Relaxed point defects in TlIn3P2As2 (Cmm2)

Each is one defect in a periodic cell, named by the atoms that it adds and removes. Nearby atoms may have rearranged, and its site needn't be the most stable one. Unless it was free, the lattice is the bulk crystal's, which may come from another functional.

P in place of one In atom (As12In17P13Tl6, charge +2), relaxed in r2SCAN:
48
Lattice="8.548 0 6.0483 8.548 0 -6.0483 4.274 12.8032 0" pbc="T T T"
Tl 12.832 12.777 -6.002
P 10.41 4.264 -4.799
P 10.736 8.545 -4.61
In 6.513 2.122 -3.214
In 10.587 2.111 -3.207
In 10.582 6.415 -3.213
In 14.951 10.648 -3.119
In 10.685 10.668 -3.132
As 4.354 2.101 -1.655
As 12.754 2.081 -1.659
As 12.742 6.432 -1.655
As 8.548 2.158 -1.58
As 8.546 6.375 -1.581
As 12.808 10.627 -1.586
As 8.563 10.711 -1.584
As 17.081 10.677 -1.587
As 17.094 6.2 -1.426
Tl 4.282 4.277 -0.137
Tl 12.806 4.254 -0.136
In 4.346 0.017 0.008
In 8.546 4.266 -0.005
P 17.1 4.266 -0.019
In 4.334 8.535 0.002
In 12.75 8.518 0.007
Tl 8.541 8.558 -0.009
Tl 17.081 8.559 0.048
Tl 12.824 12.777 -0.008
In 17.035 12.799 0.001
P 15.23 4.269 1.25
P 19.18 12.793 1.44
P 6.434 0.028 1.535
P 10.674 0.039 1.521
P 6.404 4.265 1.464
P 10.688 4.267 1.466
P 6.42 8.493 1.525
P 10.661 8.508 1.531
P 14.894 8.557 1.457
P 6.474 12.779 1.453
In 15.054 6.417 2.84
In 10.685 10.667 2.944
In 14.966 10.689 2.931
In 6.394 2.189 2.954
In 10.714 2.191 2.958
In 6.385 6.339 2.96
In 10.702 6.347 2.952
As 12.888 6.453 4.389
As 12.836 10.658 4.462
As 8.554 2.333 4.621

P in place of one In atom (As12In17P13Tl6, charge +1, atomic moments summing to 0.5 μB), loosely relaxed in r2SCAN:
48
Lattice="8.548 0 6.0483 8.548 0 -6.0483 4.274 12.8032 0" pbc="T T T"
P 10.454 4.265 -4.722
P 10.72 8.542 -4.604
In 6.481 2.123 -3.185
In 10.611 2.124 -3.186
In 10.608 6.409 -3.19
In 10.684 10.667 -3.136
In 14.955 10.666 -3.131
As 4.323 2.094 -1.635
As 12.774 2.1 -1.639
As 8.547 2.161 -1.579
As 8.546 6.371 -1.581
As 12.77 6.433 -1.642
As 12.815 10.634 -1.595
As 8.556 10.705 -1.591
As 17.089 10.71 -1.602
Tl 4.252 4.266 -0.096
Tl 12.837 4.267 -0.087
In 4.312 0.008 0.006
In 12.783 0.011 -0.002
In 8.546 4.266 0.006
P 17.099 4.266 0.012
In 4.31 8.523 0.001
Tl 8.54 8.548 -0.014
In 12.785 8.525 -0.004
Tl 17.091 8.56 -0.014
Tl 12.824 12.785 -0.011
P 15.182 4.259 1.335
P 19.193 12.795 1.447
P 6.415 0.022 1.508
P 10.688 0.021 1.503
P 6.406 4.266 1.472
P 10.685 4.269 1.475
P 6.406 8.513 1.506
P 10.684 8.52 1.496
P 14.921 8.541 1.451
P 6.447 12.792 1.451
In 10.689 6.377 2.94
In 15.028 6.403 2.861
In 10.685 10.668 2.921
In 14.965 10.67 2.916
In 6.409 2.167 2.951
In 10.689 2.165 2.951
In 6.411 6.367 2.951
As 12.867 6.437 4.408
As 12.83 10.625 4.446
As 8.551 2.265 4.575
As 8.556 6.274 4.562
Tl 12.821 12.772 6.038

As in place of one Tl atom (As13In18P12Tl5, charge +2), relaxed in r2SCAN:
48
Lattice="8.548 0 6.0483 8.548 0 -6.0483 4.274 12.8032 0" pbc="T T T"
P 10.678 4.276 -4.606
P 10.688 8.525 -4.609
In 6.478 2.172 -3.175
In 10.61 2.163 -3.179
In 10.757 10.638 -3.181
In 14.887 10.63 -3.175
In 10.684 6.402 -3.136
As 4.325 2.118 -1.634
As 12.761 2.091 -1.638
As 8.546 2.178 -1.579
As 8.562 6.368 -1.587
As 12.807 6.433 -1.587
As 12.821 10.622 -1.579
As 8.608 10.709 -1.639
As 17.04 10.682 -1.634
In 4.259 0.009 -0.085
In 17.107 12.791 -0.083
Tl 4.323 4.287 -0.017
In 8.547 4.281 0.018
Tl 12.751 4.26 -0.02
In 17.084 4.267 0.049
Tl 8.612 8.54 -0.018
In 12.82 8.518 0.018
Tl 17.041 8.508 -0.02
Tl 12.817 12.8 -0.038
In 4.284 8.533 0.05
P 15.126 0.002 1.325
P 6.237 12.801 1.32
P 10.743 0.001 1.451
P 6.464 4.241 1.515
P 10.62 4.245 1.53
P 14.948 4.287 1.451
P 6.419 8.514 1.454
P 10.747 8.556 1.53
P 14.904 8.559 1.515
P 10.622 12.799 1.454
In 6.367 2.087 2.927
In 10.72 2.086 2.932
In 6.399 6.39 2.929
In 10.686 6.4 2.946
In 14.968 6.409 2.929
In 10.648 10.713 2.934
In 15.003 10.713 2.925
As 8.533 6.329 4.455
As 12.835 6.47 4.458
As 8.541 2.027 4.56
As 12.829 10.77 4.556
As 12.823 12.799 6.009

As in place of one Tl atom (As13In18P12Tl5, charge +1, atomic moments summing to 0.5 μB), loosely relaxed in r2SCAN:
48
Lattice="8.548 0 6.0483 8.548 0 -6.0483 4.274 12.8032 0" pbc="T T T"
P 10.67 4.275 -4.601
P 10.694 8.528 -4.605
In 6.452 2.149 -3.17
In 10.636 2.152 -3.17
In 10.729 10.65 -3.172
In 14.915 10.652 -3.168
In 10.683 6.403 -3.138
As 4.309 2.107 -1.622
As 12.779 2.09 -1.625
As 8.544 2.174 -1.591
As 8.557 6.364 -1.59
As 12.811 6.437 -1.592
As 12.822 10.625 -1.592
As 8.589 10.709 -1.624
As 17.058 10.694 -1.62
In 4.268 0.006 -0.047
Tl 4.304 4.279 -0.026
In 8.546 4.272 0.013
Tl 12.776 4.26 -0.025
In 17.089 4.258 0.021
In 4.279 8.541 0.02
Tl 8.585 8.54 -0.023
In 12.821 8.527 0.012
Tl 17.057 8.517 -0.029
Tl 12.817 12.8 -0.039
In 17.1 12.795 -0.044
P 2.05 0.003 1.379
P 19.316 12.799 1.384
P 6.451 4.25 1.499
P 10.634 4.248 1.508
P 14.964 4.278 1.454
P 6.401 8.523 1.457
P 14.915 8.55 1.499
P 10.732 8.553 1.506
P 10.641 12.8 1.464
P 14.997 12.802 1.46
In 6.388 2.104 2.928
In 10.703 2.099 2.931
In 6.402 6.396 2.921
In 10.684 6.401 2.929
In 14.965 6.402 2.921
In 10.666 10.698 2.934
In 14.983 10.695 2.926
As 8.538 6.34 4.449
As 8.547 2.07 4.518
As 12.829 6.457 4.451
As 12.828 10.729 4.517
As 12.826 12.801 6.033

As in place of one In atom (As13In17P12Tl6, charge +2), relaxed in r2SCAN:
48
Lattice="8.548 0 6.0483 8.548 0 -6.0483 4.274 12.8032 0" pbc="T T T"
Tl 12.827 12.755 -5.993
P 10.51 4.262 -4.724
P 10.735 8.545 -4.6
In 6.486 2.113 -3.184
In 10.611 2.1 -3.18
In 10.607 6.424 -3.186
In 14.952 10.649 -3.122
In 10.685 10.668 -3.128
As 4.332 2.099 -1.639
As 12.772 2.084 -1.645
As 8.548 2.158 -1.583
As 8.548 6.375 -1.582
As 12.762 6.434 -1.642
As 12.813 10.629 -1.59
As 8.558 10.709 -1.59
As 17.084 10.684 -1.593
Tl 4.292 4.276 -0.121
Tl 12.797 4.259 -0.12
In 4.33 0.007 0.004
In 8.546 4.266 -0.01
As 17.098 4.268 -0.036
In 4.32 8.538 0
In 12.765 8.526 0.002
Tl 8.544 8.557 -0.015
Tl 12.821 12.779 -0.015
In 17.048 12.797 -0.002
Tl 17.085 8.583 0.056
P 15.13 4.27 1.325
P 6.424 0.016 1.516
P 10.68 0.025 1.503
P 6.414 4.263 1.462
P 10.679 4.268 1.464
P 6.414 8.505 1.507
P 10.671 8.519 1.513
P 14.898 8.555 1.461
P 6.469 12.781 1.457
P 19.18 12.794 1.451
In 6.387 2.171 2.93
In 10.721 2.174 2.931
In 6.377 6.354 2.932
In 10.711 6.362 2.927
In 15.033 6.43 2.868
In 10.685 10.667 2.937
In 14.965 10.687 2.927
As 12.871 6.451 4.403
As 12.833 10.652 4.456
As 8.555 2.243 4.558
As 8.544 6.292 4.556

As in place of one In atom (As13In17P12Tl6, charge +1, atomic moments summing to 0.5 μB), relaxed in r2SCAN:
48
Lattice="8.548 0 6.0483 8.548 0 -6.0483 4.274 12.8032 0" pbc="T T T"
Tl 12.823 12.775 -6.039
P 10.595 4.267 -4.651
P 10.721 8.542 -4.594
In 6.453 2.121 -3.167
In 10.642 2.118 -3.166
In 10.64 6.414 -3.167
In 10.685 10.668 -3.133
In 14.956 10.66 -3.132
As 4.309 2.096 -1.622
As 12.791 2.093 -1.624
As 8.548 2.163 -1.592
As 8.546 6.369 -1.593
As 12.786 6.435 -1.623
As 12.818 10.634 -1.597
As 8.554 10.703 -1.595
As 17.091 10.695 -1.602
Tl 4.287 4.269 -0.08
Tl 12.802 4.264 -0.075
In 4.302 0.002 0
In 8.546 4.266 -0.007
As 17.1 4.267 -0.006
In 4.297 8.536 -0.003
Tl 8.542 8.542 -0.022
In 12.795 8.532 -0.002
Tl 17.09 8.559 0.01
Tl 12.822 12.792 -0.021
In 17.071 12.799 -0.006
P 15.045 4.266 1.398
P 6.406 0.01 1.492
P 10.695 0.014 1.485
P 6.426 4.265 1.468
P 10.665 4.268 1.471
P 6.4 8.519 1.489
P 10.689 8.525 1.487
P 14.918 8.545 1.462
P 6.45 12.792 1.459
P 19.194 12.796 1.455
In 6.396 2.153 2.924
In 10.704 2.154 2.924
In 6.391 6.376 2.925
In 10.7 6.383 2.921
In 14.998 6.413 2.883
In 10.685 10.667 2.919
In 14.964 10.677 2.917
As 12.851 6.442 4.424
As 12.828 10.64 4.448
As 8.552 2.203 4.503
As 8.548 6.331 4.501

Tl in place of one P atom (As12In18P11Tl7, charge -2), loosely relaxed in r2SCAN:
48
Lattice="8.548 0 6.0483 8.548 0 -6.0483 4.274 12.8032 0" pbc="T T T"
P 10.65 4.381 -4.603
P 10.776 8.541 -4.591
In 6.458 2.137 -3.207
In 10.698 10.7 -3.204
In 10.697 6.453 -3.126
In 14.855 10.455 -3.051
In 10.649 2.353 -3.031
As 4.314 2.155 -1.724
As 8.559 10.652 -1.708
As 8.55 6.391 -1.591
As 12.805 6.418 -1.553
As 17.059 10.649 -1.574
As 8.499 2.213 -1.536
As 12.832 2.168 -1.538
As 12.733 10.587 -1.523
In 4.398 0.009 -0.204
In 17.121 4.259 -0.085
In 4.274 8.536 -0.105
Tl 8.607 -0.001 -0.001
Tl 4.262 4.235 -0.046
In 8.496 4.299 0.024
In 12.76 8.507 0.046
Tl 17.147 8.539 0.016
Tl 8.511 8.573 -0.029
In 17.09 12.801 -0.025
Tl 12.89 4.267 0.058
Tl 4.445 12.79 0.077
P 14.919 0.014 1.411
P 10.646 4.281 1.446
P 6.339 8.418 1.442
P 14.922 8.517 1.448
P 10.702 12.788 1.409
P 6.387 4.24 1.481
P 15.075 4.305 1.469
P 10.646 8.509 1.485
P 15.015 12.802 1.474
Tl 2.472 0.003 1.708
In 6.375 2.089 2.893
In 10.641 2.151 2.899
In 6.364 6.347 2.924
In 10.651 6.382 2.91
In 14.979 6.418 2.912
In 14.896 10.648 2.897
In 10.619 10.669 2.879
As 8.505 2.145 4.409
As 8.523 6.391 4.44
As 12.816 6.402 4.405
As 12.746 10.655 4.392

Tl in place of one P atom (As12In18P11Tl7, charge -1, atomic moments summing to 0.5 μB), loosely relaxed in r2SCAN:
48
Lattice="8.548 0 6.0483 8.548 0 -6.0483 4.274 12.8032 0" pbc="T T T"
Tl 12.836 12.795 -5.809
P 10.647 4.451 -4.641
P 10.738 8.573 -4.605
In 6.405 2.164 -3.18
In 10.658 10.697 -3.177
In 10.67 2.428 -3.13
In 10.689 6.493 -3.127
In 14.893 10.379 -3.146
As 4.282 2.155 -1.65
As 8.528 2.195 -1.608
As 12.813 2.159 -1.591
As 8.549 6.377 -1.602
As 12.801 6.419 -1.564
As 12.776 10.59 -1.596
As 8.542 10.655 -1.634
As 17.057 10.659 -1.618
In 4.583 0.008 -0.168
In 12.758 0 -0.071
In 17.095 4.275 -0.081
In 4.254 8.531 -0.1
Tl 12.933 12.793 -0.07
Tl 4.285 4.278 -0.028
In 8.525 4.27 -0.007
Tl 12.847 4.26 0.039
Tl 8.536 8.527 -0.009
In 12.79 8.521 0.022
Tl 17.11 8.55 -0.002
P 6.337 8.346 1.406
P 10.808 12.776 1.447
P 10.729 0.001 1.482
P 14.787 0.025 1.463
P 6.425 4.207 1.468
P 10.637 4.245 1.467
P 15.033 4.307 1.462
P 10.682 8.514 1.484
P 14.922 8.553 1.467
Tl 2.488 0 1.647
In 6.414 2.088 2.918
In 10.623 2.127 2.938
In 6.368 6.306 2.925
In 10.648 6.372 2.899
In 14.97 6.428 2.902
In 10.672 10.653 2.913
In 14.897 10.674 2.933
As 8.517 6.396 4.431
As 12.811 6.411 4.395
As 8.511 2.109 4.488
As 12.774 10.695 4.468

Tl in place of one As atom (As11In18P12Tl7, charge -2), loosely relaxed in r2SCAN:
48
Lattice="8.548 0 6.0483 8.548 0 -6.0483 4.274 12.8032 0" pbc="T T T"
P 10.741 4.278 -4.67
P 10.702 8.505 -4.603
In 6.313 2.068 -3.25
In 10.795 2.098 -3.255
In 10.655 6.363 -3.164
In 10.726 10.628 -3.151
In 14.906 10.647 -3.146
Tl 8.554 2.473 -1.791
As 4.264 2.081 -1.589
As 12.838 2.07 -1.589
As 8.555 6.36 -1.561
As 12.764 6.469 -1.593
As 12.816 10.642 -1.568
As 8.577 10.707 -1.629
As 17.051 10.679 -1.619
Tl 8.531 0.211 -0.113
Tl 4.36 4.287 -0.082
Tl 12.762 4.278 -0.075
Tl 8.56 8.553 -0.06
In 17.103 4.255 0.01
In 4.291 8.536 0.014
Tl 17.082 8.541 -0.033
In 12.804 8.554 0.009
In 8.605 12.778 -0.004
In 17.025 12.763 -0.011
In 8.568 4.312 0.195
P 14.927 4.269 1.391
P 6.476 12.738 1.4
P 19.155 12.717 1.39
P 6.4 8.519 1.47
P 10.701 8.532 1.496
P 14.934 8.519 1.472
P 10.66 12.759 1.515
P 14.967 12.765 1.504
P 6.401 4.294 1.57
P 10.722 4.294 1.585
In 6.399 2.092 2.94
In 10.699 2.088 2.945
In 15.004 6.364 2.882
In 10.666 10.657 2.941
In 14.966 10.652 2.924
In 6.372 6.424 2.967
In 10.721 6.427 2.974
As 12.89 6.476 4.441
As 8.547 2.164 4.45
As 8.547 6.365 4.462
As 12.821 10.623 4.459
Tl 8.542 0.006 6.027

Tl in place of one As atom (As11In18P12Tl7, charge -1, atomic moments summing to 0.5 μB), loosely relaxed in r2SCAN:
48
Lattice="8.548 0 6.0483 8.548 0 -6.0483 4.274 12.8032 0" pbc="T T T"
P 10.718 4.262 -4.655
P 10.71 8.519 -4.582
In 10.789 2.039 -3.296
In 6.219 2.181 -3.328
In 10.665 6.361 -3.167
In 14.924 10.649 -3.151
In 10.737 10.652 -3.134
Tl 8.514 2.42 -1.834
As 4.278 2.084 -1.573
As 12.798 2.056 -1.585
As 8.549 6.288 -1.576
As 12.76 6.512 -1.589
As 8.592 10.65 -1.618
As 12.837 10.723 -1.557
As 17.068 10.691 -1.617
Tl 4.328 4.297 -0.077
Tl 12.718 4.291 -0.116
Tl 8.658 0.249 0.002
In 17.109 4.261 -0.008
In 4.282 8.523 0.017
Tl 8.56 8.492 -0.044
In 12.813 8.607 0.009
Tl 17.104 8.553 -0.03
In 8.645 12.742 -0.025
In 17.067 12.759 0.011
In 8.465 4.281 0.233
P 14.903 4.324 1.334
P 6.504 12.71 1.36
P 19.203 12.762 1.423
P 10.678 4.262 1.546
P 6.394 8.512 1.473
P 10.708 8.53 1.484
P 14.946 8.526 1.464
P 10.694 12.773 1.501
P 6.338 4.291 1.608
P 15.046 12.751 1.57
In 10.713 6.416 2.94
In 14.99 6.378 2.875
In 10.67 10.658 2.925
In 6.373 2.082 2.957
In 10.704 2.097 2.964
In 6.379 6.438 2.988
In 14.97 10.618 2.954
As 8.54 2.163 4.446
As 12.873 6.466 4.429
As 8.562 6.377 4.46
As 12.812 10.608 4.459
Tl 12.834 12.799 6.005

In in place of one P atom (As12In19P11Tl6, charge -2), loosely relaxed in r2SCAN:
48
Lattice="8.548 0 6.0483 8.548 0 -6.0483 4.274 12.8032 0" pbc="T T T"
P 10.654 4.371 -4.589
P 10.777 8.545 -4.589
In 6.462 2.139 -3.198
In 10.707 10.699 -3.196
In 10.656 2.305 -3.06
In 10.699 6.454 -3.125
In 14.871 10.499 -3.076
As 4.32 2.14 -1.708
As 8.568 10.667 -1.696
As 8.552 6.387 -1.588
As 12.809 6.42 -1.552
As 17.062 10.653 -1.574
As 8.515 2.218 -1.541
As 12.829 2.16 -1.544
As 12.754 10.586 -1.529
In 4.373 0.007 -0.159
In 17.126 4.258 -0.071
In 4.281 8.535 -0.092
Tl 8.605 0.002 -0.013
Tl 4.258 4.234 -0.045
In 8.5 4.296 0.03
In 12.766 8.511 0.047
Tl 17.146 8.54 0.015
Tl 8.51 8.575 -0.032
Tl 4.404 12.792 0.045
In 17.089 12.8 -0.023
Tl 12.883 4.262 0.05
P 14.918 0.013 1.416
P 10.706 12.786 1.411
P 10.737 -0.001 1.473
P 6.386 4.241 1.482
P 10.649 4.277 1.454
P 15.069 4.303 1.469
P 6.346 8.429 1.453
P 10.648 8.51 1.484
P 14.926 8.522 1.453
In 2.371 0.001 1.629
In 6.374 2.089 2.891
In 10.653 2.145 2.907
In 6.37 6.349 2.925
In 10.655 6.384 2.912
In 14.98 6.416 2.914
In 10.623 10.668 2.881
In 14.909 10.655 2.905
As 8.506 2.153 4.406
As 8.528 6.387 4.445
As 12.819 6.404 4.409
As 12.752 10.648 4.392

In in place of one P atom (As12In19P11Tl6, charge -1, atomic moments summing to 0.6 μB), loosely relaxed in r2SCAN:
48
Lattice="8.548 0 6.0483 8.548 0 -6.0483 4.274 12.8032 0" pbc="T T T"
Tl 12.805 12.797 -5.86
P 10.653 4.438 -4.629
P 10.738 8.574 -4.603
In 6.409 2.162 -3.174
In 14.909 10.414 -3.161
In 10.67 10.697 -3.17
In 10.679 2.391 -3.147
In 10.694 6.491 -3.127
As 4.288 2.136 -1.639
As 8.539 2.198 -1.61
As 12.815 2.153 -1.593
As 8.553 6.375 -1.601
As 12.807 6.423 -1.564
As 12.793 10.588 -1.597
As 8.554 10.676 -1.626
As 17.062 10.663 -1.615
In 4.527 0.008 -0.101
In 12.759 0.001 -0.065
In 17.101 4.275 -0.066
In 4.261 8.528 -0.086
Tl 12.926 12.794 -0.074
Tl 4.28 4.271 -0.035
In 8.525 4.269 -0.002
Tl 12.846 4.26 0.032
Tl 8.535 8.535 -0.019
In 12.794 8.523 0.026
Tl 17.11 8.549 -0.004
P 6.347 8.359 1.417
P 10.807 12.776 1.449
P 10.725 0.001 1.481
P 14.797 0.024 1.462
P 6.422 4.21 1.467
P 10.64 4.245 1.469
P 15.031 4.303 1.463
P 10.681 8.516 1.481
P 14.927 8.554 1.472
In 2.37 0 1.592
In 6.414 2.089 2.913
In 10.637 2.126 2.94
In 6.374 6.31 2.924
In 10.653 6.375 2.899
In 14.972 6.425 2.904
In 10.674 10.653 2.912
In 14.914 10.677 2.937
As 8.523 6.391 4.435
As 12.813 6.413 4.4
As 8.514 2.122 4.479
As 12.78 10.682 4.463

In in place of one As atom (As11In19P12Tl6, charge -2), loosely relaxed in r2SCAN:
48
Lattice="8.548 0 6.0483 8.548 0 -6.0483 4.274 12.8032 0" pbc="T T T"
P 10.733 4.28 -4.662
P 10.706 8.514 -4.604
In 6.357 2.083 -3.228
In 10.743 2.11 -3.227
In 10.657 6.371 -3.165
In 10.726 10.643 -3.157
In 14.912 10.659 -3.151
In 8.549 2.359 -1.72
As 4.266 2.09 -1.607
As 12.832 2.075 -1.605
As 8.555 6.368 -1.567
As 12.768 6.457 -1.594
As 12.818 10.637 -1.57
As 8.583 10.709 -1.627
As 17.05 10.68 -1.615
Tl 8.533 0.168 -0.083
Tl 4.353 4.278 -0.072
Tl 12.764 4.265 -0.07
Tl 8.562 8.556 -0.054
In 17.101 4.257 0.01
In 4.292 8.537 0.007
In 12.804 8.544 0.003
Tl 17.082 8.537 -0.03
In 8.602 12.791 -0.016
In 17.029 12.774 -0.019
In 8.564 4.288 0.138
P 14.93 4.271 1.397
P 19.155 12.738 1.393
P 6.481 12.755 1.405
P 6.398 8.526 1.469
P 10.705 8.535 1.496
P 14.932 8.523 1.472
P 10.657 12.761 1.514
P 14.972 12.767 1.505
P 6.415 4.299 1.554
P 10.704 4.3 1.564
In 6.403 2.105 2.933
In 10.692 2.104 2.935
In 15 6.368 2.883
In 10.665 10.66 2.943
In 14.97 10.654 2.927
In 6.374 6.423 2.96
In 10.722 6.423 2.968
As 8.547 2.165 4.45
As 12.885 6.469 4.443
As 8.547 6.366 4.458
As 12.823 10.629 4.458
Tl 8.546 0.01 6.034

In in place of one As atom (As11In19P12Tl6, charge -1, atomic moments summing to 0.6 μB), loosely relaxed in r2SCAN:
48
Lattice="8.548 0 6.0483 8.548 0 -6.0483 4.274 12.8032 0" pbc="T T T"
P 10.711 4.26 -4.653
P 10.711 8.522 -4.584
In 10.738 2.048 -3.274
In 6.29 2.189 -3.29
In 10.667 6.362 -3.17
In 14.929 10.657 -3.155
In 10.734 10.661 -3.142
In 8.525 2.342 -1.75
As 4.283 2.087 -1.595
As 12.792 2.06 -1.601
As 8.547 6.298 -1.583
As 12.761 6.503 -1.589
As 8.594 10.655 -1.617
As 12.836 10.717 -1.563
As 17.068 10.696 -1.615
Tl 4.323 4.282 -0.075
Tl 12.726 4.28 -0.112
Tl 8.65 0.21 0.017
In 17.105 4.265 -0.01
In 4.281 8.522 0.011
Tl 8.56 8.497 -0.042
In 12.813 8.6 0.004
Tl 17.105 8.553 -0.031
In 8.638 12.757 -0.033
In 17.071 12.773 0.005
In 8.466 4.284 0.206
P 14.906 4.318 1.34
P 6.503 12.724 1.365
P 19.202 12.777 1.427
P 10.67 4.267 1.535
P 6.392 8.517 1.471
P 10.709 8.531 1.482
P 14.944 8.529 1.462
P 10.689 12.775 1.498
P 6.347 4.294 1.597
P 15.043 12.754 1.563
In 10.714 6.416 2.937
In 14.983 6.379 2.871
In 10.67 10.66 2.925
In 6.378 2.09 2.954
In 10.697 2.104 2.957
In 6.378 6.439 2.982
In 14.973 10.621 2.953
As 8.54 2.163 4.448
As 12.87 6.458 4.432
As 8.561 6.379 4.455
As 12.814 10.61 4.456
Tl 12.832 12.798 6.01
